Relaxed structures: P-3m1 SrZn2As2(0001) on P63/mmc WSe2(0001)

4 cells of SrZn2As2(0001) on 7 of WSe2(0001), with [2-1-10] along [5-4-10]; the film is strained by +3.9% and +3.9% in the plane and −2.3% along its normal. The learned potential PET-MAD placed the film on the substrate, for up to three pairs of terminations. DFT then relaxed up to 6 Å on each side of the interface, with the rest of the substrate held and the rest of the film rigid, and the same atoms of each slab alone.

The interface (32 As, 56 Se, 16 Sr, 28 W and 32 Zn atoms), relaxed in r2SCAN+rVV10:
164
Lattice="-1.6497 8.5719 0 -6.5986 -5.7146 0 0 0 67.2" pbc="T T F"
Se -6.592 -1.912 7.513
Se -3.293 -1.912 7.513
Se -4.942 0.946 7.513
Se -1.643 0.946 7.513
Se -6.592 3.803 7.513
Se -3.293 3.803 7.513
Se -1.643 6.66 7.513
W -6.595 -3.817 9.176
W -4.945 -0.959 9.176
W -1.646 -0.959 9.176
W -6.595 1.898 9.176
W -3.296 1.898 9.176
W -4.945 4.755 9.176
W -1.646 4.755 9.176
Se -6.595 -1.912 10.837
Se -3.296 -1.912 10.837
Se -4.945 0.945 10.837
Se -1.646 0.945 10.837
Se -6.595 3.803 10.837
Se -3.296 3.803 10.837
Se -1.646 6.66 10.837
Se -6.599 -3.81 14.153
Se -4.949 -0.952 14.153
Se -1.65 -0.952 14.153
Se -6.599 1.905 14.153
Se -3.299 1.905 14.153
Se -4.949 4.762 14.153
Se -1.65 4.762 14.153
W -6.599 -1.905 15.819
W -3.299 -1.905 15.819
W -4.949 0.952 15.819
W -1.65 0.952 15.819
W -6.599 3.81 15.819
W -3.299 3.81 15.819
W -1.65 6.667 15.819
Se -6.599 -3.81 17.485
Se -4.949 -0.952 17.485
Se -1.65 -0.952 17.485
Se -6.599 1.905 17.485
Se -3.299 1.905 17.485
Se -4.949 4.762 17.485
Se -1.65 4.762 17.485
Se -6.599 -1.905 20.694
Se -3.299 -1.905 20.694
Se -4.949 0.952 20.694
Se -1.65 0.952 20.694
Se -6.599 3.81 20.694
Se -3.299 3.81 20.694
Se -1.65 6.667 20.694
W -6.599 -3.81 22.361
W -4.949 -0.952 22.361
W -1.65 -0.952 22.361
W -6.599 1.905 22.361
W -3.299 1.905 22.361
W -4.949 4.762 22.361
W -1.65 4.762 22.361
Se -6.599 -1.905 24.027
Se -3.299 -1.905 24.027
Se -4.949 0.952 24.027
Se -1.65 0.952 24.027
Se -6.599 3.81 24.027
Se -3.299 3.81 24.027
Se -1.65 6.667 24.027
Se -6.594 -3.803 27.277
Se -4.946 -0.954 27.284
Se -1.649 -0.958 27.274
Se -6.6 1.912 27.286
Se -3.308 1.908 27.276
Se -4.95 4.762 27.298
Se -1.654 4.76 27.285
W -6.6 -1.901 28.948
W -4.954 0.95 28.947
W -1.651 0.953 28.929
W -1.648 6.666 28.946
W -3.293 -1.902 28.955
W -6.606 3.814 28.959
W -3.3 3.803 28.958
Se -6.619 -3.801 30.607
Se -4.944 -0.952 30.621
Se -1.637 -0.939 30.602
Se -6.603 1.909 30.622
Se -3.299 1.886 30.605
Se -4.947 4.764 30.634
Se -1.652 4.762 30.622
Zn -4.861 4.766 33.616
Zn -4.028 0.483 33.739
Zn -0.735 3.33 33.738
Zn -1.56 7.625 33.74
As -5.675 -4.293 34.107
As -2.395 -1.434 34.106
As -6.509 0 34.076
As -3.207 2.873 34.104
Sr -4.854 -1.907 36.126
Sr -1.557 0.961 36.127
Sr -5.673 2.398 36.125
Sr -2.392 5.249 36.127
As -4.031 0.487 38.045
As -0.732 3.345 38.046
As -1.555 7.631 38.045
As -4.855 4.773 38.052
Zn -5.681 -4.276 38.727
Zn -2.381 -1.419 38.727
Zn -6.506 0.01 38.727
Zn -3.206 2.867 38.727
Zn -4.029 0.486 40.604
Zn -0.729 3.344 40.604
Zn -4.854 4.772 40.604
Zn -1.554 7.63 40.604
As -5.678 -4.275 41.282
As -2.379 -1.418 41.282
As -6.503 0.011 41.282
As -3.204 2.868 41.282
Sr -4.854 -1.895 43.204
Sr -1.554 0.963 43.204
Sr -5.678 2.391 43.204
Sr -2.379 5.249 43.204
As -4.03 0.488 45.13
As -0.73 3.345 45.13
As -4.855 4.774 45.13
As -1.555 7.631 45.13
Zn -5.681 -4.276 45.806
Zn -2.381 -1.419 45.806
Zn -6.506 0.01 45.806
Zn -3.206 2.867 45.806
Zn -4.029 0.486 47.683
Zn -0.729 3.344 47.683
Zn -4.854 4.772 47.683
Zn -1.554 7.63 47.683
As -5.678 -4.275 48.361
As -2.379 -1.418 48.361
As -6.503 0.011 48.361
As -3.204 2.868 48.361
Sr -4.854 -1.895 50.283
Sr -1.554 0.963 50.283
Sr -5.678 2.391 50.283
Sr -2.379 5.249 50.283
As -4.03 0.488 52.209
As -0.73 3.345 52.209
As -4.855 4.774 52.209
As -1.555 7.631 52.209
Zn -5.681 -4.276 52.885
Zn -2.381 -1.419 52.885
Zn -6.506 0.01 52.885
Zn -3.206 2.867 52.885
Zn -4.029 0.486 54.762
Zn -0.729 3.344 54.762
Zn -4.854 4.772 54.762
Zn -1.554 7.63 54.762
As -5.678 -4.275 55.44
As -2.379 -1.418 55.44
As -6.503 0.011 55.44
As -3.204 2.868 55.44
Sr -4.852 -1.891 57.365
Sr -1.552 0.967 57.365
Sr -5.677 2.395 57.365
Sr -2.377 5.253 57.365
As -4.031 0.487 59.412
As -0.732 3.344 59.412
As -4.856 4.773 59.412
As -1.557 7.63 59.412
Zn -5.678 -4.274 59.727
Zn -2.379 -1.417 59.727
Zn -6.503 0.012 59.727
Zn -3.204 2.869 59.727

The strained slab of P-3m1 SrZn2As2(0001) alone (32 As, 16 Sr and 32 Zn atoms), relaxed in r2SCAN+rVV10:
80
Lattice="-1.6497 8.5719 0 -6.5986 -5.7146 0 0 0 40.32" pbc="T T F"
Zn -4.031 0.485 7.178
Zn -0.733 3.343 7.179
Zn -4.857 4.77 7.177
Zn -1.556 7.628 7.179
As -5.682 -4.278 7.496
As -2.384 -1.421 7.497
As -6.507 0.008 7.495
As -3.209 2.864 7.494
Sr -4.857 -1.897 9.547
Sr -1.557 0.959 9.541
Sr -5.682 2.388 9.546
Sr -2.382 5.245 9.546
As -4.027 0.484 11.469
As -0.728 3.341 11.469
As -4.852 4.77 11.47
As -1.553 7.627 11.469
Zn -5.675 -4.28 12.143
Zn -2.375 -1.422 12.143
Zn -6.5 0.006 12.143
Zn -3.2 2.864 12.143
Zn -4.023 0.483 14.02
Zn -0.723 3.34 14.02
Zn -4.848 4.769 14.02
Zn -1.548 7.626 14.02
As -5.672 -4.278 14.698
As -2.373 -1.421 14.698
As -6.497 0.008 14.698
As -3.198 2.865 14.698
Sr -4.848 -1.898 16.62
Sr -1.548 0.959 16.62
Sr -5.673 2.388 16.62
Sr -2.373 5.245 16.62
As -4.024 0.485 18.546
As -0.724 3.342 18.546
As -4.849 4.771 18.546
As -1.549 7.628 18.546
Zn -5.675 -4.28 19.222
Zn -2.375 -1.422 19.222
Zn -6.5 0.006 19.222
Zn -3.2 2.864 19.222
Zn -4.023 0.483 21.099
Zn -0.723 3.34 21.099
Zn -4.848 4.769 21.099
Zn -1.548 7.626 21.099
As -5.672 -4.278 21.777
As -2.373 -1.421 21.777
As -6.497 0.008 21.777
As -3.198 2.865 21.777
Sr -4.848 -1.898 23.699
Sr -1.548 0.959 23.699
Sr -5.673 2.388 23.699
Sr -2.373 5.245 23.699
As -4.024 0.485 25.625
As -0.724 3.342 25.625
As -4.849 4.771 25.625
As -1.549 7.628 25.625
Zn -5.675 -4.28 26.301
Zn -2.375 -1.422 26.301
Zn -6.5 0.006 26.301
Zn -3.2 2.864 26.301
Zn -4.023 0.483 28.178
Zn -0.723 3.34 28.178
Zn -4.848 4.769 28.178
Zn -1.548 7.626 28.178
As -5.672 -4.278 28.856
As -2.373 -1.421 28.856
As -6.497 0.008 28.856
As -3.198 2.865 28.856
Sr -4.846 -1.894 30.781
Sr -1.546 0.963 30.781
Sr -5.671 2.392 30.781
Sr -2.371 5.249 30.781
As -4.025 0.484 32.828
As -0.726 3.341 32.828
As -4.85 4.77 32.828
As -1.551 7.627 32.828
Zn -5.672 -4.278 33.143
Zn -2.373 -1.42 33.143
Zn -6.497 0.008 33.143
Zn -3.198 2.866 33.143
